Relaxed surfaces of Ba3MgSi2O8 (P-3)

Miller indices refer to the conventional cell with roughly a = 9.7 Å, c = 7.3 Å. A slab's termination, or an adsorbate's site, needn't be the most stable one. Unless it was free, the lattice is the bulk crystal's, which may come from another functional.

A (10-10) slab (18 Ba, 6 Mg, 48 O and 12 Si atoms), relaxed in r2SCAN with the first 34 atoms held:
84
Lattice="7.2841 0 0 0 9.7269 0 0 0 32.4936" pbc="T T F"
O 3.441 6.101 12.225
O 1.083 5.733 13.347
O 5.82 3.997 13.35
O 1.464 0.866 13.507
O 6.201 8.857 13.51
O 3.843 8.489 14.632
Ba 5.965 1.635 14.843
O 1.083 3.142 14.822
Ba 3.581 4.863 14.832
Mg 7.154 4.863 14.832
O 5.82 6.58 14.823
Ba 1.319 8.122 14.826
Si 5.41 8.174 14.794
Si 1.874 1.688 14.872
O 3.441 1.986 15.064
O 1.279 0.842 16.159
O 6.005 8.865 16.17
O 5.82 4.013 16.324
O 1.083 5.715 16.328
O 3.441 6.503 17.208
Mg 0 0 17.64
Ba 3.642 0 17.64
O 6.005 1.705 17.629
Si 1.874 6.485 17.562
Ba 5.965 6.487 17.623
Ba 1.319 3.24 17.658
Si 5.41 3.242 17.718
O 1.279 8.022 17.652
O 3.843 3.224 18.072
O 6.201 4.011 18.952
O 1.464 5.714 18.957
O 1.279 0.862 19.111
O 6.005 8.884 19.122
O 3.843 7.741 20.216
O 1.183 0.937 7.932
O 5.941 8.69 7.916
Ba 5.923 1.32 8.692
Ba 1.31 8.328 8.89
O 3.447 2.091 9.04
Si 1.85 1.816 9.1
O 1.09 3.297 9.22
O 6.111 6.346 9.212
Si 5.407 7.854 9.173
O 3.808 7.652 9.385
Ba 3.602 4.785 9.637
Mg 7.24 4.824 9.608
O 1.437 0.937 10.5
O 6.025 8.732 10.498
O 5.89 3.961 10.717
O 1.301 5.714 10.703
Mg 0.06 9.693 11.928
Ba 3.66 0.048 11.959
O 6.086 1.663 12.038
O 3.748 2.959 11.97
Si 5.34 3.129 12.027
O 1.445 8.022 11.992
Ba 1.225 3.158 12.075
Si 1.872 6.441 12.067
Ba 5.96 6.516 12.079
Ba 6.018 1.654 20.396
Ba 1.324 8.021 20.391
Si 5.416 7.995 20.399
O 3.502 1.248 20.478
Si 1.928 1.585 20.451
O 1.464 3.158 20.486
Mg 0.106 4.847 20.532
Ba 3.696 4.859 20.505
O 6.189 6.545 20.467
O 1.254 0.856 21.768
O 5.818 8.835 21.755
O 6 3.865 21.967
O 1.461 5.789 21.97
Ba 3.609 0.02 22.903
Mg 7.209 9.679 22.851
O 3.809 2.837 23.198
O 1.053 8.15 23.232
O 6.084 1.482 23.27
Si 5.418 3.009 23.323
Si 1.869 6.698 23.35
O 3.459 7.023 23.347
Ba 1.32 3.493 23.635
Ba 5.952 6.214 23.692
O 6.016 3.855 24.546
O 1.24 5.829 24.544

A (10-10) slab (18 Ba, 6 Mg, 48 O and 12 Si atoms), relaxed in r2SCAN with the first 36 atoms held:
84
Lattice="7.2841 0 0 0 9.7269 0 0 0 32.4908" pbc="T T F"
Si 5.41 8.105 12.111
O 3.843 8.087 12.466
O 6.201 8.875 13.346
O 1.464 0.851 13.35
O 6.005 4.021 13.515
O 1.279 5.726 13.504
O 3.843 2.877 14.609
Mg 0.13 0 14.841
Ba 3.704 0 14.841
Ba 1.319 3.228 14.831
Si 5.41 3.175 14.802
Ba 5.965 6.469 14.848
O 6.201 1.721 14.851
Si 1.874 6.417 14.88
O 1.464 8.01 14.85
O 3.441 6.101 15.042
O 5.82 3.997 16.167
O 1.083 5.733 16.164
O 1.464 0.866 16.324
O 6.201 8.857 16.327
O 3.843 8.489 17.449
O 1.083 3.142 17.639
Ba 3.581 4.863 17.649
Mg 7.154 4.863 17.649
O 5.82 6.58 17.64
Ba 1.319 8.122 17.643
Si 5.41 8.174 17.611
Ba 5.965 1.635 17.66
Si 1.874 1.688 17.689
O 3.441 1.986 17.881
O 1.279 0.842 18.975
O 6.005 8.865 18.987
O 5.82 4.013 19.141
O 1.083 5.715 19.145
O 3.441 6.503 20.025
Si 1.874 6.485 20.379
O 6.073 3.938 7.945
O 1.309 5.892 7.918
Ba 1.324 3.55 8.717
Ba 5.94 6.278 8.899
O 3.797 2.835 9.056
Si 5.402 3.058 9.109
O 6.112 1.55 9.204
Si 1.846 6.739 9.167
O 3.431 7.066 9.31
O 1.008 8.179 9.25
Ba 3.616 0.13 9.548
Mg 7.21 0.005 9.632
O 5.854 3.908 10.517
O 1.353 5.81 10.507
O 1.281 0.874 10.718
O 5.797 8.919 10.735
O 3.549 1.605 11.83
Mg 0.02 4.891 11.941
Si 1.956 1.663 11.999
O 1.333 3.185 12.026
Ba 3.652 4.823 12.015
O 6.014 6.576 11.967
Ba 6.064 1.695 12.076
Ba 1.334 8.052 12.089
Ba 1.22 3.168 20.415
Ba 5.951 6.538 20.402
Ba 3.632 0.04 20.476
O 5.951 1.678 20.465
Si 5.328 3.2 20.491
O 1.27 8.014 20.523
Mg 7.264 9.699 20.55
O 3.735 3.259 20.661
O 6.004 3.99 21.773
O 1.488 5.672 21.756
O 1.43 0.955 21.974
O 5.932 8.78 21.984
Ba 3.669 4.734 22.943
Mg 0.074 4.858 22.858
O 6.276 6.411 23.24
O 3.853 7.525 23.181
O 1.172 3.313 23.286
Si 5.438 7.851 23.324
Si 1.882 1.806 23.381
O 3.487 2.028 23.435
Ba 1.344 8.313 23.592
Ba 5.96 1.313 23.774
O 1.212 0.925 24.545
O 5.975 8.698 24.572

A (0001) slab (18 Ba, 6 Mg, 48 O and 12 Si atoms), relaxed in r2SCAN with the first 39 atoms held:
84
Lattice="9.7269 0 0 -4.8634 8.4237 0 0 0 30.3067" pbc="T T F"
O 4.011 1.312 12.625
O 6.585 2.818 12.625
O 3.994 4.294 12.625
O -0.842 1.482 12.821
O 4.001 6.953 12.821
O -3.159 8.412 12.821
Ba 1.605 2.815 12.861
Ba -3.228 5.626 12.861
Ba 1.623 8.406 12.861
O -0.866 4.134 13.006
O 1.717 5.607 13.006
O -0.851 7.107 13.006
Si 3.242 0.078 13.416
Si 8.039 2.768 13.416
Si 3.31 5.578 13.416
O 3.224 0.432 14.984
O 7.741 2.576 14.984
O 3.626 5.416 14.984
Ba 4.863 2.808 15.123
Ba 0 0 15.184
Ba 0 5.616 15.246
O 1.238 3.008 15.385
O -2.877 5.848 15.385
O 1.64 7.992 15.385
Si 1.553 2.846 16.952
Si -3.175 5.655 16.952
Si 1.622 8.346 16.952
O 5.714 1.317 17.362
O 3.147 2.817 17.362
O 5.73 4.29 17.362
Ba 3.24 0.017 17.508
O 8.022 0.011 17.547
O 0.862 1.47 17.547
Ba 8.092 2.797 17.508
Ba 3.258 5.609 17.508
O 5.706 6.942 17.547
O 0.869 4.13 17.743
O -1.721 5.606 17.743
O 0.852 7.112 17.743
O 0.837 2.899 8.135
O -2.771 6.249 8.135
O 1.934 7.699 8.135
Ba 0 0 8.218
Ba 0 5.616 8.262
Si 1.429 2.828 9.645
Si -3.129 5.772 9.645
Si 1.699 8.247 9.645
O 5.774 1.213 10.01
O 3.027 2.817 10.01
O 5.789 4.394 10.01
Ba 3.296 0.109 10.33
O 0.812 1.433 10.287
Ba 7.985 2.8 10.33
Ba 3.31 5.515 10.33
O -4.028 7.004 10.287
O 3.216 8.41 10.287
O 0.801 4.157 10.413
O -1.664 5.651 10.413
O 0.862 7.039 10.413
Mg 4.863 2.808 11.44
Mg 0 0 11.674
Mg 0 5.616 11.796
Mg 4.863 2.808 18.673
Mg 0 0 18.925
Mg 0 5.616 19.156
O 4.129 1.288 19.741
O 6.547 2.932 19.741
O 3.914 4.204 19.741
O 1.784 0.051 19.959
O 8.791 1.519 19.959
O 4.016 6.854 19.959
O -0.903 4.104 20.3
O 1.761 5.59 20.3
O -0.858 7.153 20.3
Ba 1.466 2.79 20.363
Ba -3.18 5.759 20.363
Ba 1.714 8.298 20.363
Si 3.293 0.176 20.626
Si 7.928 2.764 20.626
Si 3.37 5.484 20.626
O 3.291 0.781 22.107
O 7.405 2.459 22.107
O 3.894 5.183 22.107
Ba 4.863 2.808 22.228

A (2-1-11) slab (27 Ba, 9 Mg, 72 O and 18 Si atoms), relaxed in r2SCAN with the first 55 atoms held:
126
Lattice="12.152 0 0 0.4733 12.1427 0 0 0 27.9237" pbc="T T F"
O 0.397 0.366 11.839
Ba 10.526 2.342 11.9
Ba 6.512 2.368 11.911
Ba 6.657 6.379 11.885
O 4.873 8.596 11.934
Ba 2.75 10.451 11.875
Ba 10.916 10.498 11.945
O 4.333 0.258 11.955
Ba 2.549 2.475 12.005
Ba 2.693 6.486 11.979
Ba 10.832 6.512 11.989
Ba 6.929 10.546 12.014
O 8.809 8.488 12.05
O 0.658 4.541 12.163
O 0.474 7.969 13.086
O 3.767 4.223 13.42
Si 4.191 0.19 13.604
Si 0.246 4.185 13.716
Si 8.613 8.175 13.659
O 8.455 11.706 13.708
O 10.759 4.391 13.845
O 8.536 2.257 13.875
O 6.481 4.406 13.862
Mg 8.654 4.428 13.895
O 8.685 6.533 13.86
O 2.604 0.449 13.977
Mg 0.473 0.455 13.967
O 10.494 0.462 13.958
O 0.566 2.584 13.96
Mg 4.918 8.625 14.039
O 0.854 10.469 13.974
O 4.887 6.52 14.075
O 7.091 8.647 14.073
O 2.813 8.662 14.089
O 5.036 10.796 14.06
O 5.117 1.347 14.226
Si 1.175 8.868 14.218
Si 8.907 0.72 14.33
Si 4.959 4.878 14.275
O 9.805 8.83 14.515
O 0.946 5.084 14.849
O 0.762 8.513 15.771
Ba 6.643 2.508 15.92
O 4.763 4.565 15.884
Ba 2.74 6.541 15.945
Ba 11.023 10.578 15.93
O 8.765 0.653 15.979
Ba 2.656 2.555 15.989
O 8.699 4.457 16
Ba 10.879 6.567 15.955
Ba 6.915 6.674 16.049
Ba 3.046 10.712 16.034
Ba 7.059 10.686 16.024
O 0.55 0.545 16.095
Ba 10.822 2.602 16.059
O 8.475 0.374 7.923
O 4.523 4.391 7.88
O 0.493 8.195 7.925
Ba 6.377 2.225 7.951
Ba 2.476 6.557 8.066
Ba 11.079 10.344 8.094
Ba 10.341 2.127 8.444
Ba 6.347 6.186 8.442
O 8.163 3.88 8.802
O 11.703 0.056 9.255
Si 4.144 3.953 9.43
O 4.214 7.619 9.48
Si 12.303 8.034 9.522
Si 8.489 12.081 9.451
O 4.414 2.338 9.64
O 6.41 0.285 9.652
O 10.679 8.284 9.725
O 2.612 4.45 9.792
O 8.563 6.307 9.819
O 8.894 10.513 9.751
O 2.224 0.349 9.941
O 10.576 4.392 9.857
O 6.666 8.373 9.94
O 4.756 10.302 9.926
Mg 4.232 0.181 9.993
O 0.402 2.366 10.046
Si 8.961 4.723 9.98
O 0.646 6.501 9.952
Mg 8.715 8.417 10.081
Si 0.688 0.727 10.223
Mg 0.534 4.409 10.185
Si 5.085 8.767 10.268
O 5.252 4.722 10.369
O 0.85 9.201 10.386
O 8.838 0.93 10.468
O 8.525 4.291 11.512
O 4.982 8.769 16.185
O 8.437 8.507 17.114
O 4.218 0.086 17.237
O 0.563 3.828 17.375
Si 0.254 0.183 17.72
Si 8.477 4.273 17.663
Si 4.575 8.347 17.76
Mg 0.863 8.61 17.75
O 10.867 0.575 17.949
O 8.794 2.708 17.942
O 6.897 4.609 17.868
Mg 4.897 4.719 17.899
O 0.738 6.515 17.888
O 4.881 6.77 17.856
O 2.941 8.668 17.881
O 0.994 10.686 17.85
Mg 8.83 0.7 17.963
O 10.971 8.604 17.961
O 4.676 2.538 18.121
O 2.843 4.728 18.134
O 6.642 0.557 18.172
O 9.18 10.746 18.154
Si 1.199 4.976 18.335
O 9.53 5.342 18.267
Si 9.411 9.093 18.283
Si 5.048 0.946 18.376
O 1.397 0.85 18.668
O 5.29 9.365 18.812
Ba 3.213 10.873 19.488
Ba 2.533 2.728 19.838
Ba 10.832 6.521 19.838
O 9.04 8.665 19.802
O 4.532 0.473 19.865
O 0.829 4.768 19.902
Ba 7.21 10.546 19.889

A (11-21) slab (27 Ba, 9 Mg, 72 O and 18 Si atoms), relaxed in r2SCAN with the first 45 atoms held:
126
Lattice="12.152 0 0 0.4733 12.1427 0 0 0 28.0788" pbc="T T F"
Mg 7.864 3.667 11.945
Mg 12.152 11.687 12.017
Mg 3.815 7.565 12.089
O 7.268 10.564 12.499
Ba 11.16 2.951 12.62
O 9.357 5.091 12.632
Ba 7.291 6.989 12.635
Ba 3.384 11.061 12.645
O 0.983 0.93 12.724
O 2.58 3.081 12.787
O 5.224 8.934 12.848
O 11.438 6.828 13.121
O 8.515 2.232 13.341
O 6.441 4.374 13.327
O 10.238 0.199 13.444
O 0.598 10.206 13.428
O 4.39 6.049 13.537
O 2.334 8.198 13.55
Si 6.315 9.914 13.617
Si 1.893 1.929 13.672
Si 10.261 5.919 13.729
Ba 5.639 1.528 14.005
Ba 9.969 9.588 14.039
Ba 1.673 5.505 14.074
Si 9.204 1.113 14.35
Si 5.419 5.104 14.407
O 2.923 0.984 14.541
Si 1.471 9.262 14.462
O 5.451 10.978 14.528
O 9.227 6.834 14.635
O 10.95 4.801 14.737
O 7.188 8.969 14.651
O 0.872 2.659 14.752
O 8.026 0.205 14.957
O 2.562 10.242 15.231
O 4.732 3.952 15.292
Ba 0.021 0.044 15.444
O 10.108 1.942 15.447
O 6.329 6.103 15.354
Ba 4.402 8.115 15.434
Ba 8.304 4.081 15.459
O 0.518 8.611 15.58
Mg 3.971 11.611 15.989
Mg 11.601 3.366 16.134
Mg 7.786 7.488 16.062
Mg 12.392 7.975 8.403
Mg 4.031 3.848 8.495
O 5.417 5.088 8.542
O 1.5 9.337 8.452
O 9.418 1.226 8.573
Ba 7.415 2.777 8.636
Ba 3.747 7.477 8.617
Ba 11.449 11.296 8.642
O 6.586 7.458 8.669
O 3.94 10.298 8.721
O 11.734 2.602 8.796
O 0.842 6.397 9.11
O 10.8 8.47 9.182
O 4.505 2.245 9.268
O 2.48 4.361 9.351
O 6.318 0.348 9.545
Si 10.444 2.051 9.544
Si 6.284 6.139 9.523
Si 2.564 10.085 9.511
O 8.919 10.29 9.514
Ba 6.357 9.912 9.884
Ba 1.66 1.841 10.212
O 7.447 5.232 10.244
Si 1.485 5.348 10.2
Ba 10.157 5.768 10.196
O 1.695 11.275 10.226
Si 9.85 9.25 10.303
Si 5.344 1.332 10.362
O 9.455 3.11 10.375
O 11 0.933 10.661
O 5.228 6.676 10.701
O 2.981 8.974 10.688
O 0.322 4.58 10.997
O 6.429 2.399 11.099
O 2.431 6.209 11.226
O 9.201 8.128 11.249
O 10.903 10.23 11.164
Ba 8.335 0.161 11.321
O 4.343 0.738 11.459
Ba 4.404 4.249 11.56
Ba 0.559 8.253 11.563
O 2.863 6.376 16.268
O 4.993 0.829 16.645
Ba 7.25 10.867 16.554
O 10.64 11.062 16.586
O 9.191 8.899 16.711
Ba 2.907 2.801 16.789
O 0.863 4.757 16.782
Ba 11.161 6.837 16.836
O 7.188 2.344 16.859
O 2.082 0.23 17.401
O 8.535 6.08 17.391
O 12.173 1.961 17.521
Si 2.009 5.784 17.503
O 4.712 10.283 17.46
O 10.052 3.881 17.62
O 6.463 8.248 17.568
Si 10.147 9.923 17.613
Si 5.971 1.706 17.673
Ba 9.492 1.227 17.961
Ba 5.484 5.243 18.242
Ba 1.582 9.32 18.185
Si 0.876 0.855 18.417
O 1.111 6.799 18.373
O 11.125 8.957 18.434
Si 5.319 9.082 18.449
O 4.956 2.646 18.497
O 2.86 4.809 18.476
Si 9.12 4.944 18.498
O 9.11 10.614 18.733
O 6.579 0.595 18.764
O 4.132 8.13 18.902
O 12.57 11.787 18.86
O 7.826 4.409 19.261
Ba 3.833 0.276 19.373
Ba 0.294 4.162 19.396
O 10.193 5.779 19.411
Ba 8.637 7.856 19.366
O 1.687 1.709 19.54
Mg 7.545 11.15 19.584
O 6.175 9.875 19.653
